Relaxed structures: P63mc Ru7B3(0001) on Fm-3m CdF2(111)

1 cell of Ru7B3(0001) on 4 of CdF2(111), with [2-1-10] along [10-1]; the film is strained by +2.1% and +2.1% in the plane and −1.6% along its normal. The learned potential PET-MAD placed the film on the substrate, for up to three pairs of terminations. DFT then relaxed up to 6 Å on each side of the interface, with the rest of the substrate held and the rest of the film rigid, and the same atoms of each slab alone.

The interface (15 B, 24 Cd, 48 F and 35 Ru atoms), relaxed in r2SCAN+rVV10:
122
Lattice="7.6063 0 0 -3.8031 6.5872 0 0 0 43.2" pbc="T T F"
F 0.002 0.004 7.096
F 3.805 0.004 7.096
F -1.9 3.297 7.096
F 1.903 3.297 7.096
Cd 1.905 1.1 7.874
Cd 5.708 1.1 7.874
Cd 0.004 4.394 7.874
Cd 3.807 4.394 7.874
F 0.002 2.197 8.67
F 3.805 2.197 8.67
F -1.899 5.491 8.67
F 1.904 5.491 8.67
F 1.903 1.099 10.213
F 5.706 1.099 10.213
F 0.001 4.393 10.213
F 3.804 4.393 10.213
Cd 0.001 2.196 10.976
Cd 3.804 2.196 10.976
Cd -1.901 5.489 10.976
Cd 1.902 5.489 10.976
F 0 0 11.759
F 3.803 0 11.759
F -1.902 3.293 11.759
F 1.901 3.293 11.759
F 0 2.196 13.298
F 3.803 2.196 13.298
F -1.902 5.489 13.298
F 1.902 5.489 13.298
Cd 0 0 14.074
Cd 3.803 0 14.074
Cd -1.902 3.294 14.074
Cd 1.902 3.294 14.074
F 1.902 1.098 14.851
F 5.705 1.098 14.851
F 0 4.391 14.851
F 3.803 4.391 14.851
F 0 0 16.403
F 3.803 0 16.403
F -1.902 3.294 16.403
F 1.902 3.294 16.403
Cd 1.902 1.098 17.179
Cd 5.705 1.098 17.179
Cd 0 4.391 17.179
Cd 3.803 4.391 17.179
F 0 2.196 17.956
F 3.803 2.196 17.956
F -1.902 5.489 17.956
F 1.902 5.489 17.956
F 1.902 1.1 19.483
F 5.705 1.083 19.506
F 0.013 4.4 19.506
F 3.791 4.4 19.507
Cd -0.014 2.205 20.267
Cd 3.817 2.205 20.267
Cd -1.901 5.476 20.267
Cd 1.902 5.49 20.261
F 0.05 0.031 21.048
F 1.901 3.236 21.049
F -1.902 3.297 21.044
F 3.753 0.031 21.051
F 1.901 5.494 22.485
F -0.077 2.243 22.632
F 3.879 2.242 22.633
F -1.902 5.404 22.632
Cd 0.058 0.037 23.321
Cd 3.742 0.038 23.326
Cd 1.901 3.228 23.323
Cd -1.903 3.297 23.529
F 1.898 1.102 24.041
F 5.705 0.865 24.113
F 0.204 4.512 24.11
F 3.599 4.513 24.109
Ru 5.701 1.664 26.063
Ru -0.485 4.123 26.063
Ru 4.282 4.123 26.063
Ru 1.9 5.5 26.495
Ru 0.435 0.263 27.121
Ru 3.364 0.262 27.121
B -0.193 2.316 27.072
B 3.99 2.316 27.07
Ru 1.899 2.799 27.12
B -1.904 5.28 27.069
Ru -1.904 3.304 28.21
Ru 5.702 0.676 28.361
Ru 0.373 4.617 28.361
Ru 3.425 4.619 28.36
Ru 0.476 1.932 29.248
Ru 3.32 1.928 29.248
Ru -1.904 6.056 29.247
B 1.9 3.593 29.481
B 0.247 6.452 29.478
B 3.55 6.454 29.479
Ru 1.898 5.501 30.621
Ru 5.7 1.672 30.668
Ru -0.488 4.118 30.668
Ru 4.291 4.124 30.669
Ru 0.477 0.297 31.479
Ru 3.314 0.284 31.48
Ru 1.908 2.744 31.481
B -0.264 2.351 31.826
B 4.059 2.361 31.827
B -1.898 5.202 31.826
Ru 5.7 0.596 32.96
Ru -1.906 3.305 32.999
Ru 0.442 4.655 32.96
Ru 3.36 4.66 32.961
Ru 0.464 1.939 33.807
Ru 3.335 1.936 33.807
Ru -1.904 6.037 33.806
B 1.902 3.608 34.064
B 0.258 6.443 34.062
B 3.539 6.449 34.064
Ru 1.901 5.502 35.24
Ru 5.703 1.583 35.351
Ru -0.411 4.165 35.354
Ru 4.214 4.165 35.354
Ru 0.476 0.284 35.918
Ru 3.326 0.284 35.918
Ru 1.901 2.755 35.918
B -0.159 2.298 36.113
B 3.961 2.298 36.113
B -1.9 5.316 36.113

The strained slab of P63mc Ru7B3(0001) alone (15 B and 35 Ru atoms), relaxed in r2SCAN+rVV10:
50
Lattice="7.6063 0 0 -3.8031 6.5872 0 0 0 23.04" pbc="T T F"
Ru 5.697 1.627 6.501
Ru -0.452 4.151 6.501
Ru 4.24 4.152 6.504
Ru 1.894 5.506 6.767
Ru 0.509 0.316 7.513
Ru 3.283 0.312 7.516
B -0.225 2.338 7.494
B 4.012 2.336 7.491
Ru 1.894 2.712 7.512
B -1.907 5.257 7.49
Ru 5.693 3.312 8.717
Ru 5.697 0.616 8.759
Ru 0.425 4.657 8.759
Ru 3.36 4.66 8.76
Ru 0.463 1.943 9.656
Ru 3.327 1.94 9.657
Ru -1.91 6.048 9.657
B 1.895 3.602 9.92
B 0.243 6.458 9.915
B 3.542 6.459 9.918
Ru 5.697 1.684 11.059
Ru -0.498 4.119 11.06
Ru 4.291 4.126 11.061
Ru 1.891 5.508 11.062
Ru 0.473 0.302 11.891
Ru 3.31 0.289 11.892
Ru 1.904 2.749 11.893
B -0.268 2.356 12.238
B 4.055 2.366 12.238
B -1.902 5.207 12.238
Ru 5.696 0.601 13.371
Ru -1.91 3.31 13.41
Ru 0.438 4.66 13.371
Ru 3.356 4.665 13.372
Ru 0.46 1.944 14.219
Ru 3.331 1.941 14.218
Ru -1.908 6.042 14.218
B 1.898 3.613 14.476
B 0.254 6.448 14.474
B 3.535 6.454 14.475
Ru 1.897 5.507 15.652
Ru 5.699 1.588 15.763
Ru -0.415 4.17 15.765
Ru 4.21 4.17 15.765
Ru 0.472 0.289 16.33
Ru 3.322 0.289 16.329
Ru 1.897 2.76 16.33
B -0.163 2.303 16.524
B 3.957 2.303 16.525
B -1.904 5.321 16.525

The interface (15 B, 24 Cd, 48 F and 35 Ru atoms), relaxed in r2SCAN+rVV10:
122
Lattice="7.6063 0 0 -3.8031 6.5872 0 0 0 43.2" pbc="T T F"
F 0.002 0.004 7.004
F 3.805 0.004 7.004
F -1.9 3.297 7.004
F 1.903 3.297 7.004
Cd 1.905 1.1 7.782
Cd 5.708 1.1 7.782
Cd 0.004 4.394 7.782
Cd 3.807 4.394 7.782
F 0.002 2.197 8.578
F 3.805 2.197 8.578
F -1.899 5.491 8.578
F 1.904 5.491 8.578
F 1.903 1.099 10.121
F 5.706 1.099 10.121
F 0.001 4.393 10.121
F 3.804 4.393 10.121
Cd 0.001 2.196 10.884
Cd 3.804 2.196 10.884
Cd -1.901 5.489 10.884
Cd 1.902 5.489 10.884
F 0 0 11.667
F 3.803 0 11.667
F -1.902 3.293 11.667
F 1.901 3.293 11.667
F 0 2.196 13.206
F 3.803 2.196 13.206
F -1.902 5.489 13.206
F 1.902 5.489 13.206
Cd 0 0 13.982
Cd 3.803 0 13.982
Cd -1.902 3.294 13.982
Cd 1.902 3.294 13.982
F 1.902 1.098 14.758
F 5.705 1.098 14.758
F 0 4.391 14.758
F 3.803 4.391 14.758
F 0 0 16.311
F 3.803 0 16.311
F -1.902 3.294 16.311
F 1.902 3.294 16.311
Cd 1.902 1.098 17.087
Cd 5.705 1.098 17.087
Cd 0 4.391 17.087
Cd 3.803 4.391 17.087
F 0 2.196 17.863
F 3.803 2.196 17.863
F -1.902 5.489 17.863
F 1.902 5.489 17.863
F 1.901 1.098 19.391
F 5.704 1.067 19.414
F 0.026 4.407 19.413
F 3.775 4.407 19.414
Cd -0.022 2.208 20.19
Cd 3.822 2.208 20.191
Cd -1.903 5.466 20.191
Cd 1.9 5.489 20.152
F 5.703 3.293 20.884
F 0.065 0.039 20.969
F 3.735 0.039 20.969
F 1.9 3.216 20.969
F 1.898 5.49 22.361
F -0.132 2.271 22.585
F 3.93 2.27 22.585
F -1.904 5.34 22.585
Cd 0.026 0.017 23.224
Cd 3.772 0.017 23.224
Cd 1.898 3.261 23.224
Cd 5.701 3.294 23.614
F 1.899 1.098 23.828
F 5.702 0.788 24.123
F 0.264 4.546 24.123
F 3.534 4.546 24.12
Ru 5.697 1.676 26.109
Ru -0.506 4.106 26.109
Ru 4.293 4.106 26.11
B 0.234 2.058 26.248
B 3.554 2.058 26.248
B -1.909 5.769 26.248
Ru 1.894 3.605 27.02
Ru 0.259 6.436 27.023
Ru 3.527 6.435 27.02
Ru 1.894 1.099 27.231
B 5.697 0.766 28.181
Ru -0.521 2.493 28.199
Ru 4.309 2.496 28.197
B 0.281 4.56 28.18
B 3.504 4.561 28.181
Ru -1.911 4.897 28.198
Ru 1.891 5.492 29.338
Ru 1.894 2.81 29.45
Ru 0.412 0.244 29.451
Ru 3.375 0.244 29.451
Ru 5.696 1.6 30.325
Ru -0.441 4.142 30.325
Ru 4.226 4.144 30.325
B 0.247 2.05 30.585
B 3.541 2.051 30.587
B -1.909 5.784 30.587
Ru 1.895 1.099 31.727
Ru 1.898 3.868 31.758
Ru 0.489 6.299 31.756
Ru 3.298 6.3 31.759
Ru -0.485 2.472 32.569
Ru 4.275 2.474 32.571
Ru -1.906 4.937 32.57
B 0.218 4.518 32.948
B 5.696 0.837 32.954
B 3.572 4.524 32.956
Ru 0.579 0.339 34.047
Ru 3.22 0.336 34.05
Ru 1.897 2.621 34.05
Ru 1.888 5.486 34.007
Ru 5.699 1.66 34.896
Ru -0.486 4.114 34.898
Ru 4.284 4.112 34.899
B 0.162 2.099 35.514
B 3.63 2.101 35.517
B -1.905 5.683 35.512
Ru 1.898 3.985 36.15
Ru 0.602 6.242 36.15
Ru 3.206 6.246 36.146
Ru 1.896 1.093 36.215

The strained slab of P63mc Ru7B3(0001) alone (15 B and 35 Ru atoms), relaxed in r2SCAN+rVV10:
50
Lattice="7.6063 0 0 -3.8031 6.5872 0 0 0 23.04" pbc="T T F"
Ru 5.692 1.743 6.519
Ru -0.566 4.076 6.52
Ru 4.347 4.075 6.519
B 0.238 2.055 6.565
B 3.542 2.057 6.565
B -1.914 5.78 6.565
Ru 1.89 3.607 7.273
Ru 0.254 6.438 7.27
Ru 3.521 6.437 7.273
Ru 1.889 1.101 7.584
B 5.692 0.755 8.5
B 0.288 4.569 8.5
B 3.488 4.57 8.5
Ru -0.485 2.471 8.573
Ru 4.262 2.474 8.574
Ru -1.916 4.948 8.574
Ru 0.367 0.223 9.741
Ru 3.41 0.224 9.739
Ru 1.889 2.857 9.74
Ru 1.887 5.494 9.666
Ru 5.692 1.613 10.657
Ru -0.455 4.138 10.656
Ru 4.234 4.139 10.657
B 0.257 2.043 10.888
B 3.522 2.044 10.888
B -1.914 5.803 10.889
Ru 1.89 1.101 12.041
Ru 1.893 3.869 12.073
Ru 0.484 6.301 12.071
Ru 3.293 6.301 12.073
Ru -0.49 2.474 12.883
Ru 4.269 2.475 12.885
Ru -1.912 4.939 12.885
B 5.691 0.839 13.269
B 0.213 4.52 13.263
B 3.567 4.526 13.271
Ru 1.883 5.487 14.321
Ru 0.574 0.34 14.362
Ru 3.215 0.338 14.365
Ru 1.892 2.623 14.365
Ru 5.694 1.662 15.211
Ru -0.491 4.116 15.212
Ru 4.279 4.113 15.214
B 0.157 2.101 15.829
B 3.625 2.103 15.832
B -1.91 5.684 15.827
Ru 1.891 1.095 16.53
Ru 1.893 3.987 16.465
Ru 0.597 6.244 16.465
Ru 3.2 6.248 16.46
